Relaxed structures from a DFT study of interstitial Cu at the Lomer edge dislocation in Ge (Fd-3m)

They can include metastable forms and reference structures, such as a clean host or a free molecule. Learned potentials proposed many of the starting structures, and made any amorphous part.

The defect in the dipole's cell (CuGe560, charge +1), relaxed in r2SCAN:
561
Lattice="19.962 -20.1924 -2.0262 19.9653 20.1924 1.9898 0 0 16.0607" pbc="T T T"
Ge 34.783 -4.988 -0.059
Ge 37.657 -0.635 -0.071
Ge 20.087 -17.995 0.013
Ge 22.186 -16.565 -0.011
Ge 18.207 -16.512 -0.003
Ge 20.49 -12.265 -0.015
Ge 24.501 -12.267 -0.022
Ge 16.586 -12.208 -0.011
Ge 12.658 -12.087 -0.011
Ge 10.643 -10.765 -0.01
Ge 14.66 -10.763 -0.012
Ge 18.558 -10.79 -0.014
Ge 22.499 -10.817 -0.021
Ge 26.568 -10.848 -0.026
Ge 8.647 -6.775 -0.007
Ge 12.639 -6.773 -0.011
Ge 16.514 -6.609 -0.013
Ge 20.385 -6.493 -0.019
Ge 24.412 -6.456 -0.025
Ge 28.531 -6.325 -0.033
Ge 32.627 -6.33 -0.041
Ge 10.642 -5.475 -0.009
Ge 6.783 -5.266 -0.008
Ge 14.503 -5.266 -0.011
Ge 18.348 -5.057 -0.017
Ge 22.324 -5.034 -0.021
Ge 26.381 -4.961 -0.027
Ge 30.571 -4.798 -0.039
Ge 9.405 -1.313 -0.01
Ge 11.895 -1.314 -0.01
Ge 1.649 -0.75 -0.003
Ge 5.658 -0.822 -0.004
Ge 15.651 -0.821 -0.016
Ge 19.681 -0.746 -0.018
Ge 23.72 -0.694 -0.022
Ge 33.175 -0.668 -0.038
Ge 27.823 -0.557 -0.028
Cu 35.297 -1.306 0.897
Ge 34.817 -3.532 1.947
Ge 19.728 -19.412 2.014
Ge 18.367 -15.111 2.009
Ge 22.348 -15.14 1.999
Ge 20.405 -13.685 1.997
Ge 24.435 -13.729 1.988
Ge 16.52 -13.574 2
Ge 10.644 -9.429 1.998
Ge 14.659 -9.424 1.996
Ge 18.555 -9.397 1.994
Ge 22.494 -9.368 1.988
Ge 26.561 -9.347 1.983
Ge 30.599 -9.339 1.979
Ge 8.631 -8.105 2
Ge 12.654 -8.103 1.997
Ge 16.583 -7.979 1.995
Ge 20.483 -7.918 1.99
Ge 24.493 -7.92 1.985
Ge 28.571 -7.834 1.981
Ge 10.644 -4.175 1.998
Ge 6.876 -3.906 2
Ge 14.418 -3.906 1.997
Ge 18.163 -3.641 1.99
Ge 22.137 -3.602 1.987
Ge 26.229 -3.504 1.982
Ge 30.48 -3.3 1.991
Ge 8.875 -2.597 1.998
Ge 12.417 -2.602 1.998
Ge 5.203 -2.215 2.003
Ge 16.092 -2.218 1.992
Ge 20.037 -2.154 1.99
Ge 24.047 -2.112 1.987
Ge 28.183 -1.975 1.984
Ge 32.8 -2.036 2.016
Ge 37.321 -2.027 1.996
Ge 8.285 1.973 2.002
Ge 13.017 1.97 1.994
Ge 4.123 2.118 2.009
Ge 17.185 2.113 1.99
Ge 21.205 2.156 1.987
Ge 25.156 2.22 1.985
Ge 36.107 2.265 2.01
Ge 28.841 2.601 1.98
Ge 32.399 2.602 2.004
Ge 10.65 3.242 1.998
Ge 6.317 3.501 2.002
Ge 14.986 3.496 1.994
Ge 19.099 3.602 1.99
Ge 23.081 3.642 1.987
Ge 26.835 3.904 1.981
Ge 34.396 3.916 1.985
Ge 30.617 4.171 1.98
Ge 8.619 7.827 1.999
Ge 12.67 7.826 1.995
Ge 16.753 7.92 1.992
Ge 20.766 7.921 1.987
Ge 24.668 7.98 1.984
Ge 28.598 8.102 1.982
Ge 10.643 9.334 1.995
Ge 14.682 9.342 1.992
Ge 18.754 9.37 1.989
Ge 22.695 9.399 1.985
Ge 26.593 9.424 1.983
Ge 24.738 13.582 1.984
Ge 16.817 13.732 1.989
Ge 20.864 13.695 1.986
Ge 18.913 15.143 1.965
Ge 22.901 15.135 1.986
Ge 20.068 -18.013 4.018
Ge 22.169 -16.577 4.003
Ge 18.174 -16.548 4.001
Ge 20.49 -12.263 4.005
Ge 24.501 -12.266 3.996
Ge 16.584 -12.206 4.007
Ge 12.656 -12.086 4.006
Ge 10.642 -10.764 4.006
Ge 14.658 -10.762 4.004
Ge 18.557 -10.789 4.003
Ge 22.499 -10.816 3.997
Ge 26.568 -10.847 3.992
Ge 8.648 -6.775 4.008
Ge 12.64 -6.773 4.004
Ge 16.514 -6.609 4.003
Ge 20.386 -6.492 3.997
Ge 24.413 -6.456 3.994
Ge 28.53 -6.328 3.998
Ge 32.647 -6.304 3.978
Ge 10.643 -5.475 4.006
Ge 6.785 -5.266 4.008
Ge 14.504 -5.266 4.004
Ge 18.348 -5.057 3.999
Ge 22.324 -5.034 3.995
Ge 26.382 -4.961 3.993
Ge 34.817 -4.945 4.004
Ge 30.57 -4.803 4.002
Ge 9.402 -1.312 4.006
Ge 11.893 -1.313 4.005
Ge 5.648 -0.821 4.013
Ge 15.65 -0.821 4
Ge 1.623 -0.743 4.02
Ge 19.68 -0.746 3.998
Ge 23.717 -0.694 3.995
Ge 27.815 -0.554 3.993
Ge 33.367 -0.569 3.976
Ge 37.543 -0.641 4.023
Ge 7.874 0.558 4.01
Ge 13.423 0.556 4.002
Ge 3.776 0.699 4.015
Ge 17.525 0.696 3.998
Ge 21.563 0.749 3.995
Ge 25.591 0.824 3.994
Ge 35.622 0.82 3.975
Ge 29.356 1.309 3.987
Ge 31.849 1.308 3.998
Ge 10.648 4.777 4.006
Ge 6.441 4.962 4.011
Ge 14.856 4.958 4.001
Ge 18.92 5.036 3.997
Ge 22.899 5.059 3.994
Ge 26.748 5.265 3.989
Ge 34.474 5.275 3.993
Ge 30.612 5.474 3.988
Ge 8.598 6.31 4.007
Ge 12.698 6.308 4.003
Ge 16.827 6.454 3.999
Ge 20.86 6.494 3.996
Ge 24.736 6.609 3.991
Ge 28.613 6.771 3.989
Ge 32.606 6.777 3.988
Ge 14.68 10.846 4
Ge 18.755 10.823 3.998
Ge 22.697 10.794 3.992
Ge 26.594 10.764 3.991
Ge 24.669 12.212 3.991
Ge 16.749 12.269 3.997
Ge 20.766 12.272 3.995
Ge 12.663 12.36 4.002
Ge 19.145 16.545 3.983
Ge 23.097 16.55 3.996
Ge 21.223 18.044 3.998
Ge 19.694 -19.437 6.012
Ge 18.352 -15.13 6.01
Ge 22.34 -15.148 6.009
Ge 20.394 -13.697 6.006
Ge 24.429 -13.733 6.002
Ge 16.515 -13.58 6.012
Ge 10.644 -9.428 6.014
Ge 14.658 -9.423 6.012
Ge 18.555 -9.396 6.01
Ge 22.494 -9.366 6.004
Ge 26.561 -9.348 6.002
Ge 30.605 -9.334 5.992
Ge 8.631 -8.105 6.016
Ge 12.654 -8.102 6.012
Ge 16.583 -7.978 6.011
Ge 20.483 -7.917 6.006
Ge 24.495 -7.92 6.002
Ge 28.57 -7.838 6.002
Ge 10.645 -4.175 6.014
Ge 6.874 -3.905 6.016
Ge 14.419 -3.905 6.012
Ge 18.166 -3.64 6.006
Ge 22.146 -3.6 6.002
Ge 26.256 -3.496 5.998
Ge 34.954 -3.473 6.001
Ge 30.591 -3.244 5.993
Ge 8.874 -2.598 6.014
Ge 12.417 -2.601 6.013
Ge 5.199 -2.218 6.019
Ge 16.094 -2.218 6.008
Ge 20.042 -2.154 6.005
Ge 24.06 -2.111 6.002
Ge 37.165 -2.102 5.997
Ge 28.225 -1.971 5.998
Ge 32.967 -1.972 5.994
Ge 8.281 1.973 6.018
Ge 13.016 1.971 6.009
Ge 4.114 2.116 6.024
Ge 17.184 2.113 6.005
Ge 21.203 2.157 6.002
Ge 25.151 2.221 6.001
Ge 36.059 2.221 5.99
Ge 28.834 2.599 5.995
Ge 32.381 2.599 6.001
Ge 10.648 3.241 6.013
Ge 6.311 3.498 6.018
Ge 14.985 3.496 6.009
Ge 19.098 3.602 6.005
Ge 23.079 3.643 6.003
Ge 26.831 3.904 5.997
Ge 34.382 3.906 5.995
Ge 30.607 4.172 5.995
Ge 8.619 7.828 6.015
Ge 12.671 7.827 6.011
Ge 16.753 7.921 6.007
Ge 20.766 7.922 6.002
Ge 24.668 7.98 5.998
Ge 28.598 8.102 5.997
Ge 10.644 9.334 6.013
Ge 14.683 9.343 6.009
Ge 18.754 9.371 6.005
Ge 22.695 9.399 6
Ge 26.593 9.424 5.998
Ge 24.74 13.582 5.999
Ge 16.827 13.742 6
Ge 20.867 13.698 6.004
Ge 22.904 15.134 6.004
Ge 18.921 15.152 6.014
Ge 20.054 -18.028 8.016
Ge 18.171 -16.55 8.015
Ge 22.16 -16.586 8.012
Ge 20.486 -12.268 8.013
Ge 24.501 -12.267 8.007
Ge 16.584 -12.208 8.018
Ge 12.656 -12.089 8.019
Ge 10.643 -10.765 8.021
Ge 14.658 -10.764 8.018
Ge 18.556 -10.791 8.016
Ge 22.496 -10.82 8.009
Ge 26.566 -10.85 8.005
Ge 8.648 -6.775 8.023
Ge 12.64 -6.772 8.02
Ge 16.515 -6.608 8.018
Ge 20.388 -6.491 8.012
Ge 24.42 -6.452 8.007
Ge 28.549 -6.311 8.002
Ge 32.657 -6.304 7.996
Ge 10.643 -5.475 8.021
Ge 6.785 -5.266 8.023
Ge 14.504 -5.265 8.019
Ge 18.35 -5.056 8.014
Ge 22.328 -5.033 8.01
Ge 26.392 -4.958 8.005
Ge 34.82 -4.957 7.996
Ge 30.6 -4.779 7.999
Ge 9.401 -1.312 8.021
Ge 11.892 -1.312 8.021
Ge 5.643 -0.821 8.027
Ge 15.65 -0.821 8.015
Ge 1.612 -0.743 8.031
Ge 19.681 -0.746 8.013
Ge 23.72 -0.693 8.009
Ge 37.501 -0.683 8.003
Ge 27.822 -0.554 8.005
Ge 33.384 -0.553 7.999
Ge 7.87 0.556 8.025
Ge 13.423 0.556 8.017
Ge 3.768 0.696 8.029
Ge 17.525 0.696 8.013
Ge 21.564 0.749 8.01
Ge 25.595 0.823 8.008
Ge 35.615 0.821 7.995
Ge 29.358 1.31 8.003
Ge 31.85 1.311 8.005
Ge 10.647 4.776 8.02
Ge 6.438 4.96 8.025
Ge 14.855 4.958 8.016
Ge 18.919 5.036 8.012
Ge 22.898 5.06 8.009
Ge 26.746 5.266 8.004
Ge 34.47 5.267 8.003
Ge 30.609 5.474 8.003
Ge 8.596 6.309 8.022
Ge 12.697 6.308 8.018
Ge 16.827 6.454 8.015
Ge 20.859 6.495 8.011
Ge 24.734 6.61 8.006
Ge 28.611 6.772 8.005
Ge 32.604 6.773 8.001
Ge 14.683 10.849 8.015
Ge 18.755 10.826 8.01
Ge 22.698 10.793 8.008
Ge 26.594 10.764 8.007
Ge 24.67 12.211 8.007
Ge 16.749 12.276 8.012
Ge 20.768 12.271 8.011
Ge 12.671 12.368 8.015
Ge 19.112 16.596 8.015
Ge 23.092 16.552 8.012
Ge 21.217 18.039 8.014
Ge 19.697 -19.438 10.021
Ge 18.356 -15.125 10.018
Ge 22.345 -15.143 10.012
Ge 20.398 -13.694 10.019
Ge 24.432 -13.731 10.012
Ge 16.517 -13.578 10.025
Ge 10.644 -9.429 10.029
Ge 14.659 -9.424 10.025
Ge 18.556 -9.397 10.023
Ge 22.495 -9.367 10.016
Ge 26.564 -9.346 10.01
Ge 30.606 -9.335 10.006
Ge 8.631 -8.105 10.031
Ge 12.654 -8.103 10.027
Ge 16.583 -7.979 10.025
Ge 20.484 -7.918 10.02
Ge 24.496 -7.92 10.013
Ge 28.575 -7.833 10.005
Ge 10.645 -4.174 10.029
Ge 6.873 -3.905 10.031
Ge 14.419 -3.905 10.027
Ge 18.167 -3.64 10.021
Ge 22.147 -3.6 10.017
Ge 26.259 -3.496 10.012
Ge 34.95 -3.491 10.002
Ge 30.596 -3.244 10.005
Ge 8.873 -2.598 10.029
Ge 12.417 -2.601 10.028
Ge 5.197 -2.218 10.034
Ge 16.094 -2.218 10.023
Ge 20.043 -2.154 10.02
Ge 24.062 -2.111 10.017
Ge 37.154 -2.113 10.002
Ge 28.229 -1.972 10.011
Ge 32.97 -1.979 9.998
Ge 8.279 1.972 10.031
Ge 13.016 1.971 10.024
Ge 4.111 2.116 10.036
Ge 17.184 2.113 10.02
Ge 21.203 2.157 10.017
Ge 25.152 2.221 10.015
Ge 36.059 2.222 10.001
Ge 28.832 2.601 10.01
Ge 32.379 2.599 10.01
Ge 10.647 3.24 10.027
Ge 6.308 3.498 10.031
Ge 14.985 3.496 10.024
Ge 19.098 3.602 10.02
Ge 23.079 3.643 10.017
Ge 26.83 3.905 10.012
Ge 34.38 3.905 10.01
Ge 30.606 4.173 10.011
Ge 8.621 7.829 10.028
Ge 12.672 7.827 10.025
Ge 16.754 7.922 10.022
Ge 20.766 7.923 10.017
Ge 24.668 7.98 10.015
Ge 28.598 8.101 10.013
Ge 10.647 9.336 10.025
Ge 14.684 9.345 10.023
Ge 18.754 9.373 10.019
Ge 22.696 9.399 10.016
Ge 26.593 9.424 10.014
Ge 24.74 13.582 10.015
Ge 16.831 13.741 10.02
Ge 20.866 13.7 10.018
Ge 22.904 15.134 10.018
Ge 18.924 15.157 10.018
Ge 20.085 -18.002 12.007
Ge 22.182 -16.567 12.019
Ge 18.189 -16.539 12.029
Ge 20.489 -12.266 12.026
Ge 24.501 -12.268 12.02
Ge 16.585 -12.208 12.032
Ge 12.657 -12.088 12.034
Ge 10.643 -10.765 12.037
Ge 14.659 -10.763 12.033
Ge 18.558 -10.791 12.031
Ge 22.499 -10.818 12.023
Ge 26.568 -10.849 12.017
Ge 8.648 -6.775 12.038
Ge 12.64 -6.772 12.035
Ge 16.515 -6.609 12.032
Ge 20.388 -6.492 12.026
Ge 24.417 -6.454 12.021
Ge 28.541 -6.32 12.011
Ge 32.654 -6.308 12.012
Ge 10.643 -5.475 12.036
Ge 6.785 -5.266 12.038
Ge 14.504 -5.266 12.034
Ge 18.35 -5.057 12.029
Ge 22.327 -5.034 12.025
Ge 26.389 -4.96 12.018
Ge 34.818 -4.956 12.007
Ge 30.587 -4.796 12
Ge 9.401 -1.312 12.036
Ge 11.892 -1.312 12.036
Ge 5.644 -0.821 12.041
Ge 15.65 -0.821 12.03
Ge 1.615 -0.743 12.041
Ge 19.681 -0.746 12.028
Ge 23.719 -0.694 12.024
Ge 37.504 -0.689 12.006
Ge 27.821 -0.555 12.017
Ge 33.366 -0.566 12.008
Ge 7.871 0.557 12.039
Ge 13.423 0.556 12.032
Ge 3.77 0.698 12.043
Ge 17.525 0.696 12.028
Ge 21.564 0.749 12.025
Ge 25.594 0.823 12.022
Ge 35.608 0.801 11.994
Ge 29.354 1.312 12.019
Ge 31.844 1.307 12.012
Ge 10.648 4.776 12.034
Ge 6.44 4.961 12.037
Ge 14.856 4.958 12.031
Ge 18.92 5.036 12.027
Ge 22.898 5.06 12.024
Ge 26.748 5.265 12.021
Ge 34.472 5.27 12.014
Ge 30.61 5.474 12.019
Ge 8.597 6.309 12.034
Ge 12.698 6.308 12.032
Ge 16.828 6.454 12.029
Ge 20.859 6.495 12.025
Ge 24.736 6.609 12.022
Ge 28.612 6.771 12.021
Ge 32.605 6.774 12.017
Ge 14.684 10.849 12.03
Ge 18.757 10.824 12.028
Ge 22.697 10.794 12.023
Ge 26.594 10.764 12.022
Ge 24.67 12.212 12.022
Ge 16.753 12.273 12.027
Ge 20.767 12.273 12.025
Ge 12.671 12.366 12.029
Ge 19.107 16.593 12.024
Ge 23.09 16.552 12.026
Ge 21.212 18.038 12.025
Ge 19.807 -19.363 14.041
Ge 18.364 -15.118 14.036
Ge 22.346 -15.144 14.034
Ge 20.403 -13.689 14.034
Ge 24.434 -13.73 14.03
Ge 16.52 -13.576 14.041
Ge 10.644 -9.428 14.044
Ge 14.659 -9.424 14.041
Ge 18.555 -9.398 14.039
Ge 22.494 -9.368 14.031
Ge 26.56 -9.349 14.025
Ge 30.597 -9.343 14.018
Ge 8.631 -8.105 14.046
Ge 12.654 -8.103 14.042
Ge 16.583 -7.979 14.04
Ge 20.483 -7.918 14.035
Ge 24.493 -7.921 14.028
Ge 28.57 -7.837 14.019
Ge 10.645 -4.174 14.044
Ge 6.874 -3.905 14.045
Ge 14.419 -3.905 14.041
Ge 18.166 -3.64 14.036
Ge 22.144 -3.601 14.032
Ge 26.251 -3.499 14.026
Ge 34.933 -3.491 14.023
Ge 30.558 -3.274 14.005
Ge 8.874 -2.598 14.044
Ge 12.417 -2.602 14.042
Ge 5.199 -2.217 14.049
Ge 16.094 -2.218 14.038
Ge 20.041 -2.154 14.035
Ge 24.058 -2.111 14.031
Ge 37.16 -2.099 14.02
Ge 28.217 -1.974 14.023
Ge 32.908 -2.029 13.98
Ge 8.284 1.973 14.046
Ge 13.017 1.971 14.039
Ge 4.12 2.118 14.048
Ge 17.184 2.113 14.035
Ge 21.204 2.157 14.032
Ge 25.154 2.22 14.03
Ge 36.071 2.236 13.966
Ge 28.837 2.598 14.029
Ge 32.389 2.598 14.011
Ge 10.65 3.242 14.042
Ge 6.315 3.5 14.046
Ge 14.986 3.496 14.039
Ge 19.099 3.603 14.035
Ge 23.08 3.643 14.032
Ge 26.833 3.904 14.029
Ge 34.384 3.912 14.025
Ge 30.612 4.17 14.026
Ge 8.619 7.826 14.041
Ge 12.671 7.826 14.039
Ge 16.754 7.92 14.037
Ge 20.766 7.921 14.033
Ge 24.669 7.98 14.029
Ge 28.598 8.102 14.029
Ge 10.643 9.331 14.037
Ge 14.683 9.343 14.036
Ge 18.754 9.37 14.035
Ge 22.696 9.399 14.03
Ge 26.593 9.424 14.03
Ge 24.739 13.583 14.03
Ge 16.829 13.74 14.036
Ge 20.864 13.701 14.034
Ge 22.903 15.135 14.032
Ge 18.921 15.157 14.029
Ge 13.424 0.556 16.047
Ge 17.526 0.696 16.043
Ge 21.565 0.749 16.04
Ge 25.596 0.823 16.037
Ge 35.756 0.917 16.035
Ge 29.365 1.308 16.036
Ge 31.868 1.352 16.042
Ge 10.648 4.776 16.05
Ge 14.856 4.958 16.046
Ge 18.92 5.036 16.042
Ge 22.899 5.059 16.04
Ge 26.748 5.266 16.036
Ge 34.476 5.271 16.034
Ge 30.614 5.473 16.033
Ge 12.698 6.308 16.048
Ge 16.828 6.454 16.044
Ge 20.86 6.494 16.041
Ge 24.736 6.61 16.037
Ge 28.614 6.77 16.036
Ge 32.608 6.775 16.032
Ge 14.679 10.845 16.044
Ge 18.755 10.822 16.043
Ge 22.698 10.792 16.037
Ge 26.594 10.765 16.037
Ge 24.669 12.212 16.037
Ge 16.748 12.269 16.039
Ge 20.767 12.27 16.037
Ge 12.658 12.353 16.037
Ge 19.107 16.595 16.035
Ge 23.09 16.552 16.04
Ge 21.215 18.042 16.038
Ge 7.88 0.559 16.054
Ge 3.792 0.702 16.059
Ge 6.442 4.961 16.054
Ge 8.598 6.31 16.051
